Relaxed structures from a DFT study of these cases:
- an O vacancy with added 2 H near the interface of amorphous HfO2 on amorphous InGaZnO4
- an O vacancy near the interface of amorphous HfO2 on amorphous InGaZnO4

They can include metastable forms and reference structures, such as a clean host or a free molecule. Learned potentials proposed many of the starting structures, and made any amorphous part.

A periodic cell (Ga20H2Hf40In20O159Zn20), relaxed in HSE06:
261
Lattice="11 0 0 0 11 0 0 0 26.3517" pbc="T T T"
O 7.814 1.057 0.057
O 6.028 8.407 0.121
In 1.7 9.322 0.237
O 4.358 5.726 0.418
O 5.149 0.087 0.454
Ga 0.871 4.346 0.719
O 3.416 8.284 0.657
In 9.463 2.18 0.863
O 10.38 5.615 0.866
Zn 5.243 2.022 1.015
O 0.179 7.983 1.124
O 7.635 9.793 1.52
Zn 6.955 7.505 1.622
O 7.166 5.426 1.724
In 4.838 9.573 1.814
In 1.878 1.056 1.914
In 9.689 9.576 1.866
O 0.746 10.304 1.85
O 0.823 2.886 2.009
O 1.841 5.403 1.971
Zn 7.274 0.602 2.109
O 3.654 2.163 2.207
Ga 8.999 5.517 2.201
In 3.638 6.615 2.189
O 8.767 7.452 2.318
O 6.616 2.433 2.387
Ga 0.646 6.792 2.471
O 9.262 0.875 2.627
O 9.242 3.674 2.602
O 5.333 7.763 2.8
O 3.209 10.472 2.797
Zn 2.95 3.787 2.912
Zn 6.192 4.22 2.992
O 1.982 7.842 3.128
O 5.843 10.858 3.412
O 4.481 4.927 3.492
O 10.451 5.931 3.617
Ga 1.66 9.64 3.558
Zn 4.232 0.953 3.717
In 0.106 3.868 3.775
Zn 8.189 2.492 3.873
O 10.273 9.305 3.917
O 1.218 0.626 4.087
In 9.083 7.611 4.516
In 10.196 0.362 4.586
O 1.99 4.021 4.599
O 7.611 6.011 4.618
In 5.785 7.185 4.783
Ga 6.814 10.386 4.872
O 6.78 3.329 5.034
O 3.7 6.895 5
O 7.259 8.66 4.975
O 10.151 2.638 5.125
O 8.174 0.67 5.224
O 3.778 1.707 5.432
O 2.152 9.512 5.394
In 3.571 4.91 5.579
Ga 7.223 4.839 5.999
In 2.042 0.6 6.081
Zn 5.502 2.154 6.052
Ga 3.031 8.107 6.159
O 5.987 0.093 6.37
O 5.582 5.613 6.427
O 9.94 7.504 6.418
O 10.981 10.738 6.501
O 4.742 8.548 6.814
Zn 0.368 8.812 6.789
Ga 10.644 3.047 6.857
Ga 7.799 0.963 7.082
O 0.175 4.74 7.28
O 1.797 7.499 7.329
O 8.432 4.855 7.391
O 1.043 1.95 7.49
Ga 9.864 6.055 7.493
Ga 4.843 10.228 7.545
O 3.178 4.543 7.629
O 6.588 2.263 7.689
O 9.288 2.127 7.768
O 3.103 10.777 7.79
Zn 5.541 7.069 7.851
O 8.518 10.582 8.036
Zn 1.663 5.822 8.285
In 10.463 0.373 8.467
Zn 2.277 2.928 8.526
O 7.282 7.436 8.534
O 0.646 9.528 8.881
In 7.997 3.403 9.01
Ga 4.456 4.649 9.111
O 5.695 10.596 9.104
O 10.559 6.529 9.204
O 4.485 6.485 9.337
In 7.638 9.26 9.29
Zn 5.584 1.596 9.375
O 3.987 2.825 9.445
Ga 2.392 10.079 9.39
O 6.273 4.551 9.553
Ga 0.031 8.182 10.034
O 2.222 5.799 10.179
O 3.759 9.093 10.151
H 0.301 3.058 10.283
O 1.968 0.518 10.417
O 9.986 0.691 10.443
O 7.21 2.067 10.403
O 1.264 3.209 10.362
In 7.131 6.3 10.381
O 9.536 3.69 10.512
O 9.338 8.621 10.578
Ga 9.607 5.591 10.658
Ga 3.315 7.287 10.669
Ga 5.131 10.213 11.087
O 1.471 8.161 11.186
O 7.013 9.881 11.159
H 6.342 7.543 11.261
O 5.011 1.109 11.384
In 3.14 1.965 11.361
In 8.203 0.579 11.46
Ga 1.584 4.702 11.548
Zn 0.48 0.341 11.636
O 3.316 4.001 11.918
Zn 6.222 2.691 12.038
O 10.902 5.442 11.956
O 4.288 6.859 12.231
In 9.575 3.192 12.583
In 8.856 8.67 12.602
O 10.974 9.823 12.717
Ga 4.351 5.161 12.846
O 4.693 9.691 12.788
Ga 1.012 8.304 13.029
O 10.776 1.587 13.141
O 7.814 2.058 13.051
O 5.894 4.213 13.137
O 2.601 1.055 13.207
Zn 5.603 8.081 13.289
O 8.349 10.601 13.341
O 1.18 3.923 13.444
O 1.908 6.636 13.478
O 10.356 7.49 13.612
O 7.437 7.627 13.609
Zn 3.438 10.402 14.003
O 9.478 4.471 14.149
Hf 0.158 5.679 14.143
Zn 10.248 10.848 14.152
Hf 1.433 2.181 14.37
O 2.015 8.892 14.603
O 4.188 5.399 14.739
Hf 7.512 0.9 14.846
O 5.746 2.248 15.176
Zn 8.306 7.019 15.181
Hf 3.023 7.062 15.172
O 4.802 8.103 15.2
Hf 5.744 4.257 15.314
O 0.706 0.312 15.541
O 8.536 2.354 15.834
O 2.89 2.609 15.788
O 7.328 5.346 15.816
O 1.539 5.666 15.829
O 6.082 10.816 15.796
O 9.023 10.886 15.754
O 0.184 2.817 15.903
O 10.02 6.148 15.967
O 3.409 10.713 15.956
Hf 9.197 4.237 16.24
Hf 4.522 1.284 16.518
O 7.668 8.257 16.64
Hf 1.502 9.724 16.57
Hf 5.817 8.989 16.694
Hf 10.161 1.198 16.775
O 2.505 7.834 17.046
O 10.901 8.35 17.082
O 5.392 4.215 17.307
Hf 1.756 3.368 17.389
Hf 0.599 6.467 17.465
O 10.842 4.348 17.616
O 5.202 7.35 17.849
O 8.282 4.527 18.011
O 10.418 10.614 18.023
O 5.793 1.426 18.062
Hf 9.089 8.865 18.085
O 3.415 2.29 18.243
Hf 6.701 5.946 18.17
O 2.314 10.254 18.268
O 0.983 1.88 18.424
O 9.307 2.007 18.416
O 2.074 5.163 18.515
O 5.093 9.843 18.486
O 7.915 10.386 18.672
O 8.109 7.196 19.018
Hf 3.554 8.468 18.981
Hf 5.161 3.171 19.147
Hf 9.802 3.834 19.338
O 10.567 6.079 19.302
Hf 2.489 0.82 19.63
O 1.62 7.743 19.581
Hf 9.562 0.465 19.742
O 5.803 5.203 19.716
Hf 6.243 0.204 19.763
O 9.942 8.79 19.984
O 6.775 2.468 20.179
O 4.476 1.234 20.342
Hf 1.365 5.751 20.359
O 0.452 0.161 20.599
O 8.593 4.826 20.555
O 4.211 7.535 20.616
O 2.929 9.879 20.562
O 0.455 3.993 20.676
O 4.101 3.802 20.788
Hf 9.218 6.778 20.825
O 9.625 2.264 20.854
O 8.008 0.198 21.009
Hf 0.772 9.088 20.987
O 2.219 1.964 21.34
O 5.915 9.878 21.428
Hf 4.628 5.676 21.613
Hf 7.503 3.519 21.726
O 0.144 7.016 21.703
O 7.837 7.822 21.829
Hf 0.355 2.24 21.898
O 2.505 5.915 21.986
Hf 4.127 9.197 22.241
Hf 4.074 2.301 22.301
O 6.478 5.181 22.284
Hf 7.835 9.763 22.427
O 2.026 8.674 22.566
O 9.996 9.553 22.558
O 3.98 0.193 22.821
O 6.103 2.413 22.863
O 8.935 5.662 22.877
O 5.035 7.368 23.067
O 4.106 4.269 23.207
O 8.618 2.929 23.309
Hf 1.496 6.953 23.444
O 0.564 0.815 23.452
O 0.351 3.396 23.527
Hf 7.233 6.698 23.538
O 8.462 0.087 24.04
O 7.207 8.73 24.125
O 3.207 2.086 24.265
Hf 9.638 4.439 24.369
Hf 10.353 10.411 24.366
O 3.922 9.252 24.484
O 6.074 0.299 24.552
Hf 7.221 2.017 24.601
O 0.067 6.03 24.59
O 2.93 6.347 24.688
Hf 4.08 0.227 24.855
O 5.872 5.839 24.877
O 0.588 8.635 24.885
Hf 1.159 2.055 25.011
Hf 3.974 4.363 25.171
O 8.471 6.321 25.273
Hf 4.564 7.426 25.308
O 5.527 3.058 25.718
O 8.21 3.595 25.668
Hf 7.244 10.03 25.79
O 10.738 0.809 25.907
O 10.724 3.343 25.946
Hf 10.132 7.281 25.866
O 9.273 9.24 25.892
O 2.237 3.69 25.986
O 2.337 0.386 26.105
Zn 6.838 4.862 26.262
